Relaxed structures from a DFT study of interstitial H in amorphous In-Ga-Zn oxide (In:Ga:Zn = 3:1:1)

They can include metastable forms and reference structures, such as a clean host or a free molecule. Learned potentials proposed many of the starting structures, and made any amorphous part.

A periodic cell (Ga14HIn42O98Zn14, charge -1), relaxed in r2SCAN:
169
Lattice="13.0071 0 0 0 13.0071 0 0 0 13.0071" pbc="T T T"
O 3.204 5.726 0.094
O 2.486 8.565 0.116
O 3.717 11.405 0.204
O 8.183 8.405 0.264
O 10.331 5.694 0.462
Ga 5.051 6.056 0.542
O 6.543 10.626 0.459
Ga 1.853 6.883 0.564
Ga 11.629 7.052 0.597
Zn 11.597 10.375 0.584
O 6.947 5.508 0.745
Zn 8.509 10.383 0.728
O 8.939 0.64 0.796
Ga 8.076 2.209 0.86
In 12.595 2.341 0.983
In 3.275 3.504 0.961
O 1.176 3.742 0.956
In 1.965 10.412 0.961
O 1.569 12.675 1.243
Ga 3.258 0.412 1.31
O 5.451 7.727 1.289
O 12.099 8.709 1.433
Ga 5.115 11.084 1.438
O 6.311 2.258 1.487
In 7.488 7.304 1.977
O 4.551 4.838 2.054
O 11.637 11.757 2.071
Zn 10.077 0.021 2.19
O 8.643 3.365 2.249
O 11.753 3.654 2.338
O 4.753 12.733 2.257
In 6.598 4.213 2.378
In 10.095 4.997 2.424
O 1.805 6.65 2.385
O 8.941 11.253 2.411
O 3.413 1.981 2.575
O 11.912 6.393 2.575
In 0.443 4.987 2.766
O 9.222 6.818 2.941
O 4.437 10.173 2.861
O 1.377 10.284 2.871
O 0.286 1.543 3.059
Ga 12.222 8.13 3.17
In 0.445 12.209 3.158
In 5.519 1.443 3.282
In 3.457 5.909 3.509
O 6.598 6.016 3.513
O 7.451 8.994 3.506
Zn 10.597 10.918 3.559
O 10.322 1.118 3.785
Ga 2.007 1.777 3.803
O 2.098 4.201 3.761
In 7.632 11.321 4.021
O 2.246 12.914 4.003
O 7.263 0.456 4.094
O 10.886 9.112 4.106
In 11.809 2.648 4.226
In 5.47 8.807 4.173
Zn 2.14 9.036 4.211
In 8.629 2.366 4.255
O 6.539 3.157 4.279
O 3.681 7.805 4.428
In 3.915 11.727 4.37
O 9.964 4.075 4.45
O 0.369 8.301 4.549
In 9.122 8.087 4.577
O 12.211 11.655 4.813
O 12.595 4.565 4.984
O 5.865 10.771 5.092
O 4.742 0.653 5.178
O 9.34 11.537 5.181
In 6.289 5.177 5.34
O 4.216 5.267 5.36
O 3.003 10.267 5.514
Zn 10.858 12.959 5.485
O 1.869 2.193 5.591
Ga 10.912 5.141 5.664
In 12.383 9.765 5.705
O 10.365 6.882 5.776
In 1.917 4.374 5.875
O 5.999 7.477 5.921
O 11.81 1.699 6.088
In 6.782 0.826 6.202
O 8.645 1.748 6.271
O 1.901 6.427 6.273
O 8.523 8.996 6.462
In 3.921 7.029 6.646
In 3.578 1.52 6.727
O 7.013 4.356 7.026
Zn 5.592 10.788 7.04
Zn 0.362 1.909 7.179
Ga 7.172 7.947 7.248
O 0.73 9.122 7.151
In 9.117 11.143 7.244
O 3.492 3.625 7.3
O 10.417 4.392 7.293
O 10.995 9.946 7.277
Ga 0.72 7.279 7.407
O 7.068 12.144 7.437
In 2.418 10.423 7.505
O 10.57 12.731 7.528
In 10.273 1.895 7.633
O 0.735 3.994 7.635
O 5.502 1.651 7.713
In 10.201 7.941 7.652
O 4.1 11.864 7.746
O 0.917 11.884 7.888
O 8.363 6.834 8.087
O 12.027 6.77 8.078
O 2.022 1.454 8.195
O 6.222 9.23 8.229
Zn 12.042 11.524 8.202
In 5.37 3.981 8.288
O 5.027 6.206 8.33
O 3.379 8.58 8.254
In 8.46 4.804 8.549
In 12.001 4.53 8.63
O 12.054 2.327 8.869
In 2.183 3.378 9.024
In 5.586 12.96 9.029
O 9.343 2.991 9.14
Ga 1.987 7.604 9.345
O 8.799 10.751 9.291
In 1.878 12.865 9.498
O 10.216 8.394 9.727
Ga 7.178 10.066 9.657
O 6.883 3.958 9.801
In 4.981 7.773 9.759
O 4.109 3.341 9.905
O 12.03 11.006 10.084
O 5.961 11.281 10.217
In 11.992 7.392 10.332
O 2.181 10.892 10.253
O 3.85 0.175 10.378
In 8.228 2.023 10.524
O 11.809 5.333 10.515
O 3.167 6.921 10.488
O 0.715 8.487 10.482
Zn 10.28 10.333 10.494
O 6.438 1.084 10.647
O 7.202 8.527 10.684
O 9.9 0.76 10.767
In 11.806 1.616 10.838
O 1.718 4.254 10.806
Ga 0.522 10.271 10.813
O 0.664 0.669 10.944
O 8.851 5.622 10.879
In 3.674 5.068 11.128
In 4.088 11.148 11.137
In 4.709 1.937 11.402
In 9.046 7.63 11.426
O 4.48 9.118 11.373
O 5.561 6.412 11.643
In 7.023 4.815 11.713
Zn 10.323 4.632 11.848
Zn 0.251 4.626 11.956
O 11.011 7.984 12.107
O 11.797 3.282 12.167
O 8.3 3.159 12.298
O 4.942 3.834 12.416
H 3.151 8.6 12.38
Zn 10.007 12.815 12.413
O 10.003 10.86 12.472
In 6.145 8.732 12.552
O 0.354 10.755 12.612
Zn 0.486 12.756 12.614
O 3.372 1.61 12.947
O 0.243 6.37 12.879
O 11.827 0.684 12.999

A periodic cell (Ga14HIn42O98Zn14, charge -1), relaxed in HSE06:
169
Lattice="13.0071 0 0 0 13.0071 0 0 0 13.0071" pbc="T T T"
O 3.214 5.734 0.089
O 2.487 8.575 0.101
O 3.735 11.378 0.19
O 8.19 8.396 0.283
O 10.364 5.681 0.488
Ga 5.062 6.047 0.529
O 6.541 10.621 0.462
Ga 1.871 6.891 0.562
Ga 11.637 7.048 0.59
Zn 11.598 10.385 0.594
O 6.942 5.494 0.741
Zn 8.504 10.387 0.737
O 8.952 0.655 0.808
Ga 8.068 2.21 0.87
In 1.978 10.433 0.927
In 12.601 2.369 0.984
In 3.288 3.505 0.961
O 1.196 3.733 0.979
O 1.586 12.683 1.227
Ga 3.258 0.44 1.323
O 5.468 7.716 1.265
O 12.043 8.698 1.439
Ga 5.119 11.099 1.434
O 6.313 2.253 1.514
In 7.485 7.293 1.98
O 4.546 4.842 2.055
O 11.623 11.761 2.084
Zn 10.05 0.019 2.224
O 4.751 12.751 2.24
O 8.641 3.369 2.253
O 11.766 3.656 2.352
In 6.592 4.208 2.373
In 10.102 4.993 2.437
O 1.817 6.657 2.374
O 8.92 11.252 2.438
O 3.399 1.989 2.589
O 11.922 6.38 2.596
In 0.455 4.995 2.741
O 1.394 10.294 2.824
O 4.481 10.205 2.882
O 9.208 6.797 2.95
O 0.276 1.535 3.069
In 0.443 12.189 3.14
Ga 12.196 8.12 3.17
In 5.52 1.437 3.294
In 3.452 5.918 3.506
O 6.611 5.993 3.507
O 7.444 8.967 3.526
Zn 10.588 10.899 3.566
O 10.309 1.128 3.805
Ga 1.994 1.74 3.806
O 2.08 4.258 3.78
O 2.236 12.891 3.987
O 7.243 0.441 4.118
O 10.866 9.093 4.114
In 7.631 11.317 4.051
In 11.808 2.645 4.233
In 5.472 8.821 4.195
Zn 2.144 9.046 4.182
In 8.622 2.374 4.264
O 6.538 3.15 4.269
O 3.692 7.813 4.41
In 3.919 11.732 4.374
O 9.964 4.064 4.453
O 0.363 8.336 4.516
In 9.11 8.067 4.58
O 12.215 11.635 4.803
O 12.575 4.543 5.019
O 5.877 10.765 5.111
O 4.718 0.652 5.176
O 9.335 11.525 5.198
In 6.267 5.171 5.32
O 4.215 5.286 5.349
O 3 10.281 5.495
Zn 10.872 12.949 5.485
O 1.878 2.212 5.577
Ga 10.896 5.131 5.672
In 12.371 9.752 5.697
O 10.34 6.866 5.778
In 1.868 4.391 5.87
O 5.989 7.483 5.929
O 11.807 1.698 6.095
In 6.782 0.817 6.212
O 8.635 1.746 6.264
O 1.895 6.431 6.276
O 8.519 8.971 6.471
In 3.912 7.022 6.639
In 3.583 1.585 6.706
O 6.973 4.358 7.003
O 0.729 9.124 7.121
Zn 5.611 10.771 7.064
Zn 0.355 1.929 7.194
O 3.487 3.657 7.3
O 10.403 4.404 7.312
Ga 7.167 7.926 7.258
O 10.993 9.928 7.266
In 9.129 11.134 7.251
Ga 0.721 7.288 7.417
O 7.072 12.146 7.441
In 2.424 10.404 7.478
O 10.581 12.715 7.526
In 10.266 1.865 7.628
In 10.183 7.928 7.648
O 5.482 1.63 7.694
O 0.737 3.989 7.651
O 4.109 11.79 7.796
O 0.944 11.854 7.913
O 8.36 6.803 8.079
O 12.014 6.778 8.058
O 2.036 1.459 8.186
O 3.37 8.571 8.241
Zn 12.059 11.494 8.206
In 5.359 4.026 8.295
O 5.018 6.226 8.321
O 6.235 9.203 8.26
In 8.441 4.769 8.494
In 12 4.543 8.615
O 12.018 2.352 8.874
In 2.199 3.379 9.019
In 5.572 12.957 9.021
O 9.255 2.933 9.075
O 8.797 10.752 9.284
Ga 1.978 7.593 9.353
In 1.903 12.86 9.489
In 4.958 7.776 9.75
O 10.205 8.388 9.718
Ga 7.181 10.068 9.672
O 6.877 4.023 9.782
O 4.117 3.355 9.899
O 12.032 10.978 10.083
O 5.975 11.297 10.223
In 11.985 7.411 10.294
O 2.18 10.921 10.32
O 3.857 0.178 10.375
In 8.233 2.002 10.535
O 11.838 5.355 10.49
O 3.169 6.913 10.482
O 0.707 8.49 10.489
Zn 10.274 10.336 10.495
O 6.425 1.114 10.608
O 7.242 8.553 10.72
O 9.925 0.79 10.792
In 11.825 1.635 10.84
O 1.741 4.243 10.797
Ga 0.526 10.27 10.825
O 0.656 0.658 10.907
O 8.868 5.627 10.925
In 3.682 5.07 11.133
In 4.106 11.145 11.129
In 4.707 1.946 11.39
In 9.051 7.632 11.436
O 4.514 9.118 11.352
O 5.564 6.395 11.63
In 7.038 4.824 11.702
Zn 10.371 4.679 11.845
Zn 0.271 4.651 11.925
O 11.017 7.949 12.084
O 11.824 3.3 12.155
O 8.236 3.129 12.292
O 4.923 3.83 12.416
H 3.151 8.603 12.377
Zn 10.034 12.836 12.433
O 10.002 10.873 12.481
In 6.159 8.735 12.554
O 0.347 10.763 12.619
Zn 0.502 12.769 12.597
O 0.259 6.362 12.905
O 11.863 0.718 13.003
O 3.397 1.618 12.952

A periodic cell (Ga14In42O98Zn14), relaxed in r2SCAN:
168
Lattice="13.0071 0 0 0 13.0071 0 0 0 13.0071" pbc="T T T"
O 11.821 0.724 0.026
O 3.169 5.816 0.085
O 2.438 8.643 0.061
O 8.122 8.383 0.22
O 3.668 11.408 0.223
O 6.405 10.518 0.351
O 10.349 5.769 0.478
Ga 4.999 5.994 0.572
Ga 1.877 7.045 0.627
Ga 11.675 7.092 0.621
Zn 11.535 10.341 0.604
Zn 8.407 10.358 0.688
O 8.919 0.651 0.794
O 6.907 5.497 0.761
Ga 8.056 2.22 0.886
In 12.583 2.372 1.018
In 3.256 3.452 1.002
O 1.182 3.742 0.996
In 1.889 10.291 1.046
Ga 3.263 0.325 1.301
O 5.402 7.698 1.269
O 1.565 12.573 1.305
Ga 5.052 11.002 1.436
O 6.288 2.268 1.504
O 12.059 8.71 1.524
In 7.442 7.315 1.973
O 4.5 4.812 2.074
O 11.589 11.765 2.068
Zn 10.048 0.048 2.195
O 8.631 3.399 2.258
O 4.767 12.67 2.281
O 11.761 3.687 2.371
In 6.572 4.22 2.414
In 10.104 5.025 2.439
O 8.879 11.243 2.366
O 1.804 6.712 2.456
O 3.395 1.917 2.597
O 11.915 6.406 2.666
In 0.466 5.016 2.795
O 4.343 10.115 2.86
O 9.156 6.804 2.973
O 1.143 10.147 2.964
O 0.285 1.54 3.087
In 0.399 12.202 3.166
In 5.513 1.43 3.29
Ga 12.272 8.122 3.267
In 3.477 5.94 3.534
O 6.474 6.043 3.518
O 7.432 9.005 3.481
Zn 10.543 10.925 3.526
O 10.316 1.159 3.776
Ga 2.01 1.694 3.843
O 2.113 4.263 3.821
In 7.609 11.33 4.007
O 2.214 12.841 4.033
O 7.269 0.464 4.096
O 10.945 9.157 4.147
In 5.449 8.796 4.169
Zn 2.122 9.045 4.24
In 8.625 2.406 4.272
In 11.824 2.676 4.261
O 6.527 3.165 4.294
In 3.94 11.734 4.366
O 9.957 4.104 4.477
O 3.631 7.821 4.515
In 9.145 8.119 4.563
O 0.322 8.141 4.84
O 12.164 11.748 4.824
O 12.593 4.596 5.027
O 5.845 10.769 5.076
O 4.759 0.638 5.181
O 9.326 11.531 5.164
In 6.256 5.21 5.383
O 4.178 5.314 5.425
Zn 10.767 0.015 5.48
O 2.981 10.299 5.502
O 1.925 2.16 5.615
Ga 10.914 5.163 5.681
In 12.332 9.925 5.737
O 10.42 6.926 5.778
In 2.071 4.365 5.928
O 6.008 7.523 5.865
O 11.816 1.717 6.12
In 6.818 0.826 6.209
O 8.713 1.689 6.255
O 8.551 9.005 6.43
O 1.967 6.391 6.616
In 3.932 7.119 6.732
In 3.599 1.399 6.781
Ga 0.544 7.467 6.786
O 7.073 4.274 6.974
Zn 5.576 10.811 7.036
Zn 0.403 1.906 7.175
Ga 7.194 7.954 7.19
O 0.687 9.244 7.18
In 9.102 11.138 7.247
O 3.567 3.545 7.317
O 10.97 9.965 7.315
O 10.452 4.499 7.36
O 7.073 12.129 7.446
In 2.391 10.516 7.462
O 10.563 12.72 7.548
O 0.806 3.943 7.622
O 5.556 1.634 7.733
In 10.307 1.875 7.679
In 10.233 7.938 7.659
O 4.091 11.988 7.69
O 12.248 6.861 8.01
O 0.899 11.928 7.955
O 5.324 6.208 8.11
O 8.379 6.85 8.063
O 2.037 1.431 8.245
O 3.332 8.751 8.221
O 6.247 9.237 8.179
In 5.435 3.902 8.276
Zn 12.021 11.55 8.262
In 8.483 4.808 8.507
In 12.112 4.578 8.605
O 12.065 2.369 8.909
In 2.237 3.362 9.037
O 9.274 2.957 9.095
In 5.608 12.964 9.062
O 8.794 10.697 9.299
Ga 7.153 10.045 9.638
In 1.9 12.848 9.562
In 5.345 7.474 9.713
O 10.278 8.339 9.726
O 6.896 4.064 9.804
O 4.145 3.373 9.932
O 3.285 6.705 9.94
Ga 2.708 8.445 10.004
O 12.029 10.916 10.098
O 5.978 11.28 10.248
In 12.129 7.442 10.279
O 2.225 10.78 10.281
O 3.86 0.146 10.414
O 0.889 8.504 10.411
O 11.893 5.399 10.483
Zn 10.263 10.31 10.512
In 8.255 2.008 10.554
O 6.431 1.125 10.661
O 7.179 8.476 10.652
O 9.939 0.769 10.784
O 1.696 4.18 10.835
In 11.843 1.649 10.874
O 8.896 5.639 10.926
Ga 0.514 10.261 10.888
O 0.643 0.582 10.994
O 4.376 9.019 10.958
In 3.577 5.099 11.159
In 4.131 11.136 11.207
In 4.702 1.965 11.433
In 9.13 7.635 11.474
O 5.586 6.44 11.649
In 7.065 4.826 11.742
Zn 10.411 4.716 11.843
Zn 0.293 4.667 12.018
O 11.132 8.039 12.088
O 11.812 3.334 12.185
O 8.255 3.144 12.313
Zn 10.005 12.812 12.428
O 4.868 3.886 12.46
In 6.003 8.612 12.473
O 9.951 10.85 12.476
O 0.285 10.744 12.655
Zn 0.447 12.727 12.7
O 3.375 1.566 12.971
O 0.278 6.37 12.973
